Relaxed structures: P63/mmc Nb2AlC(0001) on P63/mmc Ta2AlC(0001)

1 cell of Nb2AlC(0001) on 1 of Ta2AlC(0001), with [1-210] along [11-20]; the film is strained by −0.9% and −0.9% in the plane and +0.9% along its normal. The learned potential PET-MAD placed the film on the substrate, for up to three pairs of terminations. DFT then relaxed up to 6 Å on each side of the interface, with the rest of the substrate held and the rest of the film rigid, and the same atoms of each slab alone.

The interface (4 Al, 4 C, 4 Nb and 4 Ta atoms), relaxed in r2SCAN+rVV10:
16
Lattice="3.0678 0 0 -1.5339 2.6568 0 0 0 40.32" pbc="T T F"
Al 0 1.766 7.206
Ta 1.533 0.887 9.431
C 0.001 0 10.683
Ta 0 1.771 11.951
Al 1.534 0.886 14.17
Ta -0.008 1.774 16.398
C 3.064 0 17.665
Ta 1.54 0.88 18.912
Nb -0.02 1.78 21.386
C 3.057 0.003 22.636
Nb 1.526 0.887 23.902
Al -0.014 1.775 26.158
Nb 1.52 0.89 28.405
C 3.053 0.003 29.671
Nb -0.013 1.773 30.919
Al 1.524 0.891 33.151

The strained slab of P63/mmc Nb2AlC(0001) alone (2 Al, 2 C and 4 Nb atoms), relaxed in r2SCAN+rVV10:
8
Lattice="3.0678 0 0 -1.5339 2.6568 0 0 0 25.6" pbc="T T F"
Nb -0.013 1.766 6.914
C 1.534 2.644 8.119
Nb 1.54 0.87 9.391
Al -0.003 1.76 11.656
Nb 1.531 0.874 13.904
C 1.53 2.645 15.169
Nb -0.002 1.758 16.417
Al 1.535 0.876 18.649

The interface (4 Al, 4 C, 4 Nb and 4 Ta atoms), relaxed in r2SCAN+rVV10:
16
Lattice="3.0678 0 0 -1.5339 2.6568 0 0 0 40.32" pbc="T T F"
Ta 0.004 1.773 7.32
C 0.005 0 8.602
Ta 1.538 0.886 9.863
Al 0 1.771 12.07
Ta 1.549 0.878 14.297
C -1.532 2.656 15.545
Ta -0.004 1.774 16.791
Al 1.544 0.88 19.035
Nb -0.004 1.774 21.28
C -1.531 2.655 22.535
Nb 1.543 0.88 23.788
Al -0.001 1.77 26.043
Nb 1.533 0.885 28.291
C 1.532 2.655 29.556
Nb 0 1.768 30.804
Al 1.537 0.886 33.037

The slab of P63/mmc Ta2AlC(0001) alone (2 Al, 2 C and 4 Ta atoms), relaxed in r2SCAN+rVV10:
8
Lattice="3.0678 0 0 -1.5339 2.6568 0 0 0 25.6" pbc="T T F"
Ta 0.004 1.773 6.942
C 0.005 0 8.223
Ta 1.538 0.886 9.485
Al 0 1.771 11.691
Ta 1.546 0.879 13.92
C -1.531 2.656 15.174
Ta -0.002 1.773 16.42
Al 1.542 0.881 18.655

The interface (4 Al, 4 C, 4 Nb and 4 Ta atoms), relaxed in r2SCAN+rVV10:
16
Lattice="3.0678 0 0 -1.5339 2.6568 0 0 0 40.32" pbc="T T F"
Al 0 1.766 7.362
Ta 1.533 0.887 9.587
C 0.001 0 10.839
Ta 0 1.771 12.107
Al 1.534 0.886 14.326
Ta -0.011 1.775 16.553
C 1.531 2.655 17.803
Ta 1.538 0.879 19.05
Al -0.01 1.772 21.288
Nb 1.537 0.878 23.532
C 1.531 2.653 24.785
Nb -0.01 1.771 26.037
Al 1.529 0.88 28.291
Nb -0.002 1.769 30.537
C 1.533 2.652 31.817
Nb 1.531 0.882 32.996

The strained slab of P63/mmc Nb2AlC(0001) alone (2 Al, 2 C and 4 Nb atoms), relaxed in r2SCAN+rVV10:
8
Lattice="3.0678 0 0 -1.5339 2.6568 0 0 0 25.6" pbc="T T F"
Al -0.015 1.766 6.942
Nb 1.535 0.87 9.182
C 1.529 2.645 10.436
Nb -0.012 1.763 11.69
Al 1.526 0.873 13.942
Nb -0.005 1.762 16.189
C 1.53 2.645 17.469
Nb 1.528 0.875 18.648
